Relaxed structures from a DFT study of a Si dangling bond (backed by two N and one O) near the interface of Si4O5N2 on Si(001)

They can include metastable forms and reference structures, such as a clean host or a free molecule. Learned potentials proposed many of the starting structures, and made any amorphous part.

A reaction's end (FH7N22O54Si154), relaxed in HSE06:
238
Lattice="11.5491 0 0 0 11.5491 0 -0.5436 -0.5228 28.8671" pbc="T T T"
O 10.911 7.277 0.158
O 0.385 11.346 0.32
O 3.294 11.311 0.342
Si 10.294 11.417 0.513
Si 2.192 3.553 0.649
Si 9.295 3.825 0.581
O 5.148 6.022 0.613
Si 4.934 11.238 0.635
Si 4.567 7.529 0.679
Si 5.18 3.285 0.828
Si 9.472 7.437 0.998
Si 2.267 7.575 1.04
Si 1.837 11.344 1.133
Si 9.56 1.782 1.831
O 5.547 8.067 1.862
Si 1.79 5.511 2.035
Si 9.549 9.57 1.963
Si 5.476 1.454 2.134
Si 5.462 5.23 2.052
Si 1.837 1.824 2.234
Si 9.373 5.509 2.232
Si 5.525 9.657 2.302
Si 1.81 9.416 2.392
Si 7.576 1.715 3.267
Si 11.354 1.856 3.42
Si 7.386 5.598 3.425
Si 11.397 5.551 3.434
Si 7.614 9.646 3.394
Si 3.642 5.554 3.517
Si 11.33 9.45 3.522
Si 3.694 1.721 3.635
Si 3.68 9.563 3.751
Si 7.494 3.642 4.74
Si 7.495 7.605 4.709
Si 7.58 -0.071 4.821
Si 11.35 7.492 4.816
Si 11.36 11.445 4.787
Si 3.697 3.68 4.922
Si 11.375 3.699 4.867
Si 3.692 7.509 4.881
Si 3.637 11.447 5.058
Si 9.403 7.528 6.14
Si 9.475 -0.107 6.195
Si 1.744 3.681 6.241
Si 5.643 3.669 6.221
Si 9.411 3.696 6.167
Si 1.73 7.531 6.191
Si 5.637 7.554 6.188
Si 5.656 11.424 6.223
Si 1.663 11.433 6.258
Si 9.417 5.627 7.543
Si 1.707 9.473 7.536
Si 9.444 9.477 7.509
Si 1.721 1.779 7.615
Si 5.626 1.764 7.596
Si 9.454 1.791 7.574
Si 1.743 5.627 7.581
Si 5.648 5.625 7.554
Si 5.616 9.481 7.553
Si 3.679 1.753 8.921
Si 7.537 1.759 8.945
Si 3.698 5.635 8.915
Si 7.533 5.631 8.949
Si 11.353 5.633 8.927
Si 3.647 9.498 8.87
Si 7.539 9.491 8.908
Si 11.356 9.487 8.904
Si 11.363 1.78 8.961
Si -0.173 -0.16 10.312
Si 3.66 -0.166 10.283
Si 7.527 -0.159 10.32
Si -0.173 3.699 10.294
Si 3.686 3.679 10.257
Si 7.524 3.684 10.274
Si -0.172 7.589 10.271
Si 3.661 7.599 10.251
Si 7.534 7.585 10.278
Si 9.439 3.649 11.615
Si 1.774 3.664 11.633
Si 5.6 3.688 11.623
Si 9.465 7.612 11.626
Si 5.585 7.667 11.604
Si 1.765 -0.166 11.687
Si 5.567 -0.157 11.659
Si 9.459 -0.151 11.682
Si 1.75 7.565 11.652
Si 9.486 5.62 12.837
Si 5.541 5.7 12.835
Si 5.567 1.764 13.01
Si 1.761 5.594 12.959
Si 1.75 1.762 13.056
Si 9.448 1.767 13.052
Si 1.808 9.467 13.078
Si 5.619 9.528 13.107
Si 9.451 9.499 13.073
Si 7.517 5.781 14.029
Si -0.208 5.447 14.245
Si 3.704 5.68 14.298
Si -0.18 1.72 14.438
Si 7.484 1.733 14.374
Si 3.68 1.819 14.43
Si -0.149 9.425 14.396
Si 3.719 9.464 14.524
Si 7.558 9.634 14.511
Si 7.336 3.869 15.278
Si -0.12 7.37 15.528
Si 7.531 7.551 15.575
Si 3.623 3.818 15.733
Si -0.179 -0.228 15.801
Si 3.74 -0.092 15.811
Si -0.257 3.627 15.83
Si 3.745 7.474 15.863
Si 7.621 -0.002 16.05
Si 9.073 3.873 16.743
Si 5.633 4.451 16.793
Si 9.483 7.089 16.765
Si 5.791 6.801 16.944
Si 1.697 6.885 16.92
Si 1.752 0.196 17.012
H 1.73 1.695 16.997
Si 1.718 4.378 17.052
Si 5.58 -0.023 17.313
N 9.287 5.44 17.412
Si 9.682 -0.029 17.465
O 8.306 2.768 17.765
O 1.397 7.855 18.219
O 5.367 10.132 18.211
O 6.049 3.956 18.338
N 5.655 1.359 18.427
N 9.747 7.652 18.401
O 9.459 10.25 18.448
O 10.248 1.124 18.522
O 2.013 3.701 18.524
O 6.3 6.985 18.498
Si 6.91 2.605 18.6
Si 9.692 6.029 18.943
Si 1.855 -0.029 19.35
Si 9.38 8.956 19.412
O 11.127 5.488 19.453
N 3.568 -0.081 19.605
O 3.423 8.693 19.561
Si 4.433 9.964 19.552
Si 1.817 8.399 19.676
Si 4.546 1.342 19.793
N 1.056 1.509 19.927
Si 7.141 7.076 19.883
Si 10.886 1.331 20.015
Si 1.938 3.063 20.019
N 7.801 8.679 20.02
N 1.196 10.014 20.043
O 7.426 2.311 20.099
N 8.487 5.938 20.13
N 3.489 2.536 20.575
O 1.354 7.142 20.673
O 10.38 9.051 20.739
O 7.565 -0.3 20.843
Si 0.451 5.74 20.801
O 5.414 9.725 20.812
O 10.625 0.013 20.9
O 10.171 2.504 20.892
O 1.342 4.351 20.908
H 6.14 6.85 20.928
Si 7.013 9.748 21.082
Si 7.052 1.192 21.234
Si -0.091 10.21 21.17
N 5.376 1.183 21.334
Si 9.025 5.66 21.732
N 10.759 5.891 22.026
H 2.932 0.509 22.083
Si 3.884 1.619 22.078
Si 9.264 2.67 22.244
O 8.667 4.159 22.229
O 8.007 1.669 22.455
O 8.085 6.684 22.563
O 7.303 9.258 22.61
O 0.534 10.385 22.668
H 0.331 2.612 23.134
F 1.27 2.691 23.124
Si 7.215 7.806 23.322
O 5.629 7.421 23.374
O 10.239 2.397 23.53
O 4.017 2.017 23.651
Si 10.962 6.177 23.72
H 1.234 4.712 23.757
O 10.786 7.756 24.078
Si 1.005 10.885 24.165
H 7.064 4.384 24.333
N 0.854 5.471 24.311
O 3.224 8.072 24.349
O 2.497 -0.049 24.365
O 9.643 5.544 24.446
O 0.017 0.508 24.673
Si 4.703 7.497 24.699
Si 3.585 1.038 24.91
N 7.818 7.742 24.924
Si 10.46 1.629 24.968
N 0.88 9.473 25.122
N 7.114 4.943 25.171
Si 8.381 6.085 25.312
O 4.891 0.236 25.438
O 4.611 6.013 25.378
Si 10.905 8.753 25.355
Si 2.193 8.486 25.55
O 9.78 9.902 25.469
O 9.159 0.903 25.581
N 5.366 8.601 25.84
O 10.947 2.765 25.99
Si 1.342 5.541 25.963
Si 7.044 8.817 26.047
N 7.254 10.537 26.045
O 3.045 1.955 26.127
Si 5.741 5.135 26.173
O 1.804 7.066 26.226
Si 8.878 11.003 26.26
O 2.472 4.466 26.393
Si 5.907 -0.099 26.668
O 10.892 7.9 26.722
O 2.95 9.361 26.664
N 5.099 3.669 26.802
N 8.872 6.154 26.935
Si 3.403 3.288 27.009
N -0.004 5.238 27.004
Si 4.441 9.085 27.19
O 6.456 1.283 27.311
Si -0.411 3.605 27.355
O 6.302 6.017 27.425
Si 10.459 6.5 27.422
O 7.451 8.367 27.557
O 9.219 11.035 27.848
Si 6.067 2.741 27.936
Si 7.633 6.784 27.944
N 5.086 10.52 27.898
O 0.713 2.825 28.199
O 4.361 7.883 28.247
O 9.885 3.591 28.34
O 7.429 3.407 28.492
H 1.211 7.285 28.548
N 3.183 2.989 28.725

A reaction's end (FH7N22O54Si154), relaxed in HSE06:
238
Lattice="11.5491 0 0 0 11.5491 0 -0.5436 -0.5228 28.8671" pbc="T T T"
O 10.908 7.274 0.162
O 3.296 11.32 0.345
O 0.387 11.353 0.325
Si 10.296 11.417 0.52
Si 9.299 3.832 0.577
O 5.149 6.03 0.615
Si 4.936 11.247 0.637
Si 2.191 3.566 0.666
Si 4.571 7.538 0.678
Si 5.176 3.291 0.839
Si 9.469 7.444 1
Si 2.271 7.584 1.04
Si 1.84 11.352 1.137
Si 9.562 1.787 1.83
O 5.547 8.073 1.866
Si 1.795 5.524 2.046
Si 9.553 9.574 1.97
Si 5.477 1.459 2.14
Si 5.464 5.239 2.055
Si 1.839 1.83 2.242
Si 9.381 5.514 2.23
Si 5.528 9.664 2.303
Si 1.813 9.423 2.394
Si 7.579 1.719 3.268
Si 11.354 1.86 3.422
Si 7.392 5.599 3.424
Si 11.4 5.558 3.438
Si 7.616 9.65 3.396
Si 3.647 5.563 3.524
Si 11.334 9.453 3.526
Si 3.696 1.724 3.641
Si 3.684 9.569 3.752
Si 7.495 3.645 4.74
Si 7.498 7.607 4.707
Si 7.581 -0.067 4.822
Si 11.353 7.497 4.821
Si 11.361 11.448 4.789
Si 3.699 3.685 4.925
Si 11.376 3.703 4.868
Si 3.696 7.516 4.884
Si 3.639 11.45 5.062
Si 9.404 7.532 6.14
Si 9.475 -0.105 6.196
Si 1.745 3.683 6.242
Si 5.644 3.671 6.221
Si 9.411 3.699 6.167
Si 1.732 7.534 6.193
Si 5.641 7.556 6.188
Si 5.658 11.426 6.224
Si 1.663 -0.113 6.259
Si 9.416 5.629 7.541
Si 1.707 9.476 7.537
Si 9.443 9.479 7.51
Si 1.722 1.782 7.615
Si 5.627 1.766 7.596
Si 9.453 1.793 7.573
Si 1.744 5.629 7.58
Si 5.648 5.627 7.553
Si 5.618 9.482 7.553
Si 3.679 1.754 8.92
Si 7.536 1.76 8.944
Si 3.698 5.635 8.914
Si 7.532 5.632 8.948
Si 11.352 5.634 8.924
Si 3.648 9.498 8.869
Si 7.539 9.492 8.909
Si 11.355 9.487 8.902
Si 11.363 1.781 8.959
Si -0.175 -0.16 10.309
Si 3.66 -0.167 10.281
Si 7.525 -0.159 10.319
Si -0.175 3.7 10.29
Si 3.686 3.679 10.255
Si 7.522 3.684 10.272
Si -0.174 7.589 10.268
Si 3.66 7.599 10.25
Si 7.532 7.585 10.277
Si 9.437 3.649 11.61
Si 1.772 3.664 11.627
Si 5.599 3.687 11.622
Si 1.747 7.564 11.648
Si 9.464 7.611 11.623
Si 5.583 7.665 11.603
Si 1.764 -0.168 11.682
Si 5.566 -0.159 11.658
Si 9.457 -0.152 11.679
Si 9.484 5.618 12.833
Si 5.539 5.698 12.836
Si 1.746 1.762 13.047
Si 5.565 1.762 13.008
Si 9.445 1.767 13.045
Si 1.758 5.592 12.953
Si 1.804 9.465 13.073
Si 5.617 9.525 13.105
Si 9.449 9.497 13.069
Si 7.517 5.779 14.028
Si -0.21 5.442 14.239
Si 3.698 5.678 14.296
Si -0.183 1.718 14.428
Si 7.484 1.729 14.369
Si 3.673 1.818 14.422
Si -0.153 9.424 14.391
Si 3.713 9.461 14.518
Si 7.557 9.627 14.508
Si 7.334 3.864 15.273
Si -0.122 7.365 15.518
Si 7.535 7.546 15.577
Si 3.614 3.813 15.729
Si -0.188 -0.227 15.793
Si 3.726 -0.093 15.799
Si -0.261 3.62 15.825
Si 3.741 7.472 15.86
Si 7.622 -0.007 16.042
Si 9.068 3.863 16.74
Si 5.625 4.447 16.78
Si 9.491 7.076 16.765
Si 5.789 6.797 16.937
Si 1.692 6.878 16.912
Si 1.74 0.188 17.008
H 1.724 1.688 17.006
Si 1.71 4.375 17.05
Si 5.574 -0.031 17.285
N 9.295 5.426 17.41
Si 9.681 -0.037 17.465
O 8.297 2.761 17.764
O 1.381 7.833 18.218
O 5.369 10.108 18.161
O 6.033 3.947 18.325
N 5.651 1.345 18.413
N 9.773 7.632 18.398
O 9.481 10.227 18.433
O 10.231 1.11 18.533
O 1.996 3.721 18.538
O 6.297 6.973 18.492
Si 6.897 2.599 18.59
Si 9.703 6.012 18.943
Si 1.846 -0.051 19.343
Si 9.4 8.939 19.404
N 3.57 -0.103 19.541
O 11.13 5.451 19.463
O 3.421 8.669 19.529
Si 4.433 9.939 19.5
Si 1.816 8.373 19.671
Si 4.537 1.312 19.766
N 1.044 1.498 19.913
Si 7.149 7.07 19.871
Si 10.873 1.315 20.029
Si 1.917 3.045 20.012
N 7.814 8.671 19.995
N 1.203 9.99 20.044
O 7.388 2.314 20.096
N 8.491 5.934 20.122
N 3.478 2.52 20.562
O 1.364 7.105 20.668
O 10.39 9.029 20.737
O 7.554 -0.304 20.817
Si 0.447 5.711 20.814
O 5.423 9.701 20.752
O 10.636 -0.013 20.906
O 10.145 2.477 20.902
H 6.149 6.854 20.92
O 1.325 4.3 20.958
Si 7.018 9.736 21.05
Si 7.04 1.183 21.224
Si -0.08 10.185 21.179
N 5.356 1.149 21.328
Si 9.015 5.65 21.729
F 2.8 0.477 22.043
Si 3.895 1.641 22.05
N 10.751 5.882 22.03
O 8.638 4.155 22.205
Si 9.247 2.666 22.261
O 7.975 1.665 22.447
O 8.08 6.678 22.56
O 7.303 9.245 22.579
O 0.539 10.337 22.679
H 4.597 10.19 22.963
Si 7.21 7.805 23.313
O 5.623 7.42 23.375
O 3.923 2.011 23.624
O 10.144 2.441 23.575
H 4.939 10.411 23.583
H 1.248 4.738 23.738
Si 10.949 6.166 23.724
O 10.783 7.745 24.089
Si 0.998 10.879 24.168
H 7.069 4.377 24.348
N 0.845 5.461 24.317
O 9.63 5.539 24.449
O 3.213 8.069 24.359
O 2.481 -0.066 24.47
O 0.018 0.534 24.597
Si 4.699 7.506 24.702
Si 3.564 1.044 24.935
Si 10.472 1.655 24.944
N 7.813 7.751 24.917
N 0.868 9.475 25.137
N 7.106 4.952 25.176
Si 8.374 6.093 25.313
O 4.606 6.023 25.386
Si 10.896 8.75 25.361
O 4.907 0.304 25.456
O 9.773 9.902 25.467
O 9.202 0.912 25.618
Si 2.184 8.492 25.56
N 5.365 8.617 25.836
O 11.008 2.758 25.985
Si 1.333 5.546 25.972
Si 7.046 8.833 26.04
N 7.258 10.557 26.043
O 3.031 1.991 26.126
Si 5.737 5.146 26.18
O 1.788 7.071 26.23
Si 8.889 11.012 26.267
O 2.473 4.486 26.408
Si 5.92 -0.076 26.681
O 10.882 7.906 26.733
O 2.948 9.36 26.674
N 5.098 3.68 26.813
N 8.865 6.164 26.936
Si 3.402 3.308 27.026
N -0.014 5.241 27.005
Si 4.444 9.096 27.19
O 6.476 1.297 27.337
Si -0.409 3.601 27.35
O 6.297 6.033 27.429
Si 10.452 6.502 27.426
O 7.449 8.381 27.552
Si 7.629 6.799 27.945
N 5.085 10.536 27.896
O 9.214 11.014 27.859
Si 6.066 2.755 27.951
O 0.703 2.842 28.227
O 9.862 3.572 28.303
O 4.373 7.897 28.252
O 7.413 3.437 28.521
H 1.207 7.289 28.551
N 3.179 3 28.737
